Relaxed structures from a DFT study of these cases:
- Ag (Fm-3m)
- pseudomorphic Ag on Ir(111)

They can include metastable forms and reference structures, such as a clean host or a free molecule. Learned potentials proposed many of the starting structures, and made any amorphous part.

A clean slab (Ir8), relaxed in r2SCAN+rVV10 with the first 2 atoms held:
8
Lattice="2.7111 0 0 1.3555 2.3478 0 0 0 37.5" pbc="T T F"
Ir 1.355 0.783 2
Ir 2.711 1.565 4.214
Ir 0 0 6.407
Ir 1.355 0.783 8.63
Ir 2.711 1.565 10.843
Ir 0 0 13.065
Ir 1.355 0.783 15.266
Ir 2.711 1.565 17.432

Whole layers (AgIr8), relaxed in r2SCAN+rVV10 with the first 2 atoms held:
9
Lattice="2.7111 0 0 1.3555 2.3478 0 0 0 37.5" pbc="T T F"
Ir 1.355 0.783 2
Ir 2.711 1.565 4.214
Ir 0 0 6.406
Ir 1.356 0.783 8.629
Ir 2.712 1.566 10.842
Ir 0.001 0 13.061
Ir 1.356 0.783 15.271
Ir 2.712 1.566 17.44
Ag 4.065 2.347 19.86

Whole layers (AgIr8), relaxed in r2SCAN+rVV10 with the first 2 atoms held:
9
Lattice="2.7111 0 0 1.3555 2.3478 0 0 0 37.5" pbc="T T F"
Ir 1.355 0.783 2
Ir 2.711 1.565 4.214
Ir 2.711 0 6.409
Ir 1.355 0.782 8.633
Ir 2.71 1.565 10.846
Ir 4.066 2.347 13.068
Ir 1.354 0.782 15.279
Ir 2.71 1.564 17.449
Ag 1.358 0.784 19.891

A clean slab (Ir8), relaxed in PBEsol with the first 2 atoms held:
8
Lattice="2.7085 0 0 1.3542 2.3456 0 0 0 37.4648" pbc="T T F"
Ir 1.354 0.782 1.998
Ir 2.708 1.564 4.21
Ir 0 0 6.4
Ir 1.354 0.782 8.62
Ir 2.708 1.564 10.832
Ir 0 0 13.052
Ir 1.354 0.782 15.25
Ir 2.708 1.564 17.413

Whole layers (AgIr8), relaxed in PBEsol with the first 2 atoms held:
9
Lattice="2.7085 0 0 1.3542 2.3456 0 0 0 37.4648" pbc="T T F"
Ir 1.354 0.782 1.998
Ir 2.708 1.564 4.21
Ir 0 0 6.401
Ir 1.355 0.782 8.621
Ir 2.709 1.564 10.832
Ir 0 0 13.049
Ir 1.355 0.782 15.258
Ir 2.709 1.564 17.424
Ag 0 0 19.82

A clean slab (Ir8), relaxed in rev-vdW-DF2 with the first 2 atoms held:
8
Lattice="2.7288 0 0 1.3644 2.3632 0 0 0 37.7456" pbc="T T F"
Ir 1.364 0.788 2.013
Ir 2.729 1.575 4.241
Ir 0 0 6.448
Ir 1.364 0.788 8.685
Ir 2.729 1.575 10.914
Ir 0 0 13.15
Ir 1.364 0.788 15.364
Ir 2.729 1.575 17.545

Whole layers (AgIr8), relaxed in rev-vdW-DF2 with the first 2 atoms held:
9
Lattice="2.7288 0 0 1.3644 2.3632 0 0 0 37.7456" pbc="T T F"
Ir 1.364 0.788 2.013
Ir 2.729 1.575 4.241
Ir 0 0 6.448
Ir 1.364 0.787 8.686
Ir 2.728 1.575 10.914
Ir 4.093 2.363 13.148
Ir 1.364 0.787 15.372
Ir 2.728 1.575 17.555
Ag 4.093 2.363 19.99

A clean slab (Ir8), relaxed in RPBE with the first 2 atoms held:
8
Lattice="2.7481 0 0 1.374 2.3799 0 0 0 38.0126" pbc="T T F"
Ir 1.374 0.793 2.027
Ir 2.748 1.587 4.271
Ir 0 0 6.492
Ir 1.374 0.793 8.745
Ir 2.748 1.587 10.989
Ir 0 0 13.242
Ir 1.374 0.793 15.471
Ir 2.748 1.587 17.666

Whole layers (AgIr8), relaxed in RPBE with the first 2 atoms held:
9
Lattice="2.7481 0 0 1.374 2.3799 0 0 0 38.0126" pbc="T T F"
Ir 1.374 0.793 2.027
Ir 2.748 1.587 4.271
Ir 0.001 0.001 6.492
Ir 1.376 0.794 8.746
Ir 2.751 1.588 10.99
Ir 0.003 0.002 13.24
Ir 1.377 0.795 15.48
Ir 2.752 1.589 17.676
Ag 0.003 0.002 20.163

Whole layers (Ag2Ir8), relaxed in r2SCAN+rVV10 with the first 2 atoms held:
10
Lattice="2.7111 0 0 1.3555 2.3478 0 0 0 37.5" pbc="T T F"
Ir 1.355 0.783 2
Ir 2.711 1.565 4.214
Ir 2.711 0.002 6.407
Ir 1.356 0.786 8.63
Ir 2.712 1.571 10.843
Ir 2.712 0.007 13.062
Ir 1.357 0.791 15.274
Ir 2.712 1.575 17.445
Ag 2.713 0.017 19.854
Ag 1.359 0.808 22.32

Whole layers (Ag2Ir8), relaxed in r2SCAN+rVV10 with the first 2 atoms held:
10
Lattice="2.7111 0 0 1.3555 2.3478 0 0 0 37.5" pbc="T T F"
Ir 1.355 0.783 2
Ir 2.711 1.565 4.214
Ir 2.712 0.002 6.407
Ir 1.357 0.787 8.63
Ir 2.713 1.572 10.843
Ir 2.714 0.008 13.062
Ir 1.359 0.792 15.274
Ir 2.715 1.576 17.445
Ag 2.717 0.018 19.856
Ag 2.719 1.59 22.327

Whole layers (Ag2Ir8), relaxed in PBEsol with the first 2 atoms held:
10
Lattice="2.7085 0 0 1.3542 2.3456 0 0 0 37.4648" pbc="T T F"
Ir 1.354 0.782 1.998
Ir 2.708 1.564 4.21
Ir 1.354 2.345 6.401
Ir 1.354 0.781 8.621
Ir 2.708 1.562 10.832
Ir 1.354 2.344 13.049
Ir 1.354 0.78 15.258
Ir 2.708 1.561 17.427
Ag 1.354 2.341 19.818
Ag 1.353 0.775 22.258

Whole layers (Ag2Ir8), relaxed in rev-vdW-DF2 with the first 2 atoms held:
10
Lattice="2.7288 0 0 1.3644 2.3632 0 0 0 37.7456" pbc="T T F"
Ir 1.364 0.788 2.013
Ir 2.729 1.575 4.241
Ir 2.729 0.001 6.449
Ir 1.365 0.789 8.686
Ir 2.729 1.578 10.913
Ir 2.729 0.002 13.146
Ir 1.365 0.79 15.372
Ir 2.729 1.576 17.558
Ag 1.362 2.347 19.98
Ag 1.361 0.762 22.469

Whole layers (Ag2Ir8), relaxed in RPBE with the first 2 atoms held:
10
Lattice="2.7481 0 0 1.374 2.3799 0 0 0 38.0126" pbc="T T F"
Ir 1.374 0.793 2.027
Ir 2.748 1.587 4.271
Ir 0 0.001 6.492
Ir 1.374 0.795 8.746
Ir 2.748 1.588 10.989
Ir 2.748 0.002 13.237
Ir 1.374 0.796 15.479
Ir 2.748 1.589 17.678
Ag 2.748 0.004 20.149
Ag 1.376 0.814 22.735

Whole layers (Ag3Ir8), relaxed in r2SCAN+rVV10 with the first 2 atoms held:
11
Lattice="2.7111 0 0 1.3555 2.3478 0 0 0 37.5" pbc="T T F"
Ir 1.355 0.783 2
Ir 2.711 1.565 4.214
Ir 1.356 2.347 6.408
Ir 1.356 0.781 8.63
Ir 2.712 1.563 10.843
Ir 1.357 2.345 13.061
Ir 1.357 0.779 15.272
Ir 2.713 1.561 17.447
Ag 1.36 2.34 19.858
Ag 1.363 0.767 22.31
Ag 2.721 1.546 24.806

Whole layers (Ag3Ir8), relaxed in r2SCAN+rVV10 with the first 2 atoms held:
11
Lattice="2.7111 0 0 1.3555 2.3478 0 0 0 37.5" pbc="T T F"
Ir 1.355 0.783 2
Ir 2.711 1.565 4.214
Ir 1.355 2.345 6.409
Ir 1.355 0.777 8.631
Ir 2.71 1.558 10.844
Ir 1.354 2.338 13.062
Ir 1.353 0.772 15.274
Ir 2.708 1.553 17.449
Ag 1.349 2.327 19.86
Ag 1.339 0.745 22.315
Ag 1.334 2.302 24.814

Whole layers (Ag3Ir8), relaxed in PBEsol with the first 2 atoms held:
11
Lattice="2.7085 0 0 1.3542 2.3456 0 0 0 37.4648" pbc="T T F"
Ir 1.354 0.782 1.998
Ir 2.708 1.564 4.21
Ir 1.356 2.344 6.402
Ir 1.359 0.778 8.621
Ir 2.715 1.558 10.833
Ir 1.363 2.338 13.048
Ir 1.364 0.773 15.257
Ir 2.72 1.554 17.429
Ag 1.371 2.328 19.823
Ag 1.375 0.757 22.256
Ag 2.729 1.539 24.718

Whole layers (Ag3Ir8), relaxed in rev-vdW-DF2 with the first 2 atoms held:
11
Lattice="2.7288 0 0 1.3644 2.3632 0 0 0 37.7456" pbc="T T F"
Ir 1.364 0.788 2.013
Ir 2.729 1.575 4.241
Ir 0.002 0 6.45
Ir 1.368 0.788 8.686
Ir 2.734 1.576 10.914
Ir 0.007 0 13.146
Ir 1.372 0.788 15.371
Ir 2.738 1.576 17.56
Ag 0.016 0.002 19.984
Ag 1.392 0.796 22.457
Ag 2.762 1.591 24.976

Whole layers (Ag3Ir8), relaxed in RPBE with the first 2 atoms held:
11
Lattice="2.7481 0 0 1.374 2.3799 0 0 0 38.0126" pbc="T T F"
Ir 1.374 0.793 2.027
Ir 2.748 1.587 4.271
Ir 1.374 2.378 6.494
Ir 1.375 0.789 8.746
Ir 2.749 1.58 10.99
Ir 1.376 2.371 13.237
Ir 1.377 0.783 15.479
Ir 2.751 1.575 17.68
Ag 1.381 2.358 20.155
Ag 1.385 0.758 22.714
Ag 2.758 1.547 25.34

Whole layers (AgIr8, net moment 0.7 μB), relaxed in r2SCAN+rVV10 with the first 2 atoms held:
9
Lattice="2.7111 0 0 1.3555 2.3478 0 0 0 37.5" pbc="T T F"
Ir 1.355 0.783 2
Ir 2.711 1.565 4.214
Ir 0.001 0 6.408
Ir 1.357 0.783 8.629
Ir 2.714 1.566 10.845
Ir 0.003 0.001 13.06
Ir 1.359 0.784 15.225
Ag 2.714 1.566 17.632
Ir 0.004 0.001 20.015

Whole layers (AgIr8, net moment 0.7 μB), relaxed in r2SCAN+rVV10 with the first 2 atoms held:
9
Lattice="2.7111 0 0 1.3555 2.3478 0 0 0 37.5" pbc="T T F"
Ir 1.355 0.783 2
Ir 2.711 1.565 4.214
Ir 0.001 0 6.408
Ir 1.357 0.783 8.629
Ir 2.714 1.566 10.845
Ir 0.003 0.001 13.06
Ir 1.359 0.784 15.226
Ag 2.716 1.567 17.641
Ir 1.361 0.785 20.034

Whole layers (AgIr8), relaxed in PBEsol with the first 2 atoms held:
9
Lattice="2.7085 0 0 1.3542 2.3456 0 0 0 37.4648" pbc="T T F"
Ir 1.354 0.782 1.998
Ir 2.708 1.564 4.21
Ir 0.002 0.001 6.402
Ir 1.358 0.783 8.62
Ir 2.714 1.565 10.834
Ir 0.006 0.002 13.047
Ir 1.36 0.784 15.21
Ag 2.713 1.565 17.595
Ir 0.007 0.002 19.947

Whole layers (AgIr8), relaxed in rev-vdW-DF2 with the first 2 atoms held:
9
Lattice="2.7288 0 0 1.3644 2.3632 0 0 0 37.7456" pbc="T T F"
Ir 1.364 0.788 2.013
Ir 2.729 1.575 4.241
Ir 0.001 0 6.45
Ir 1.367 0.788 8.685
Ir 2.732 1.576 10.916
Ir 0.004 0.001 13.144
Ir 1.369 0.789 15.325
Ag 2.733 1.577 17.741
Ir 0.006 0.002 20.126

Whole layers (AgIr8), relaxed in RPBE with the first 2 atoms held:
9
Lattice="2.7481 0 0 1.374 2.3799 0 0 0 38.0126" pbc="T T F"
Ir 1.374 0.793 2.027
Ir 2.748 1.587 4.271
Ir 4.121 2.38 6.493
Ir 1.372 0.793 8.744
Ir 2.745 1.586 10.991
Ir 4.119 2.379 13.235
Ir 1.37 0.792 15.428
Ag 2.746 1.586 17.896
Ir 4.118 2.378 20.326
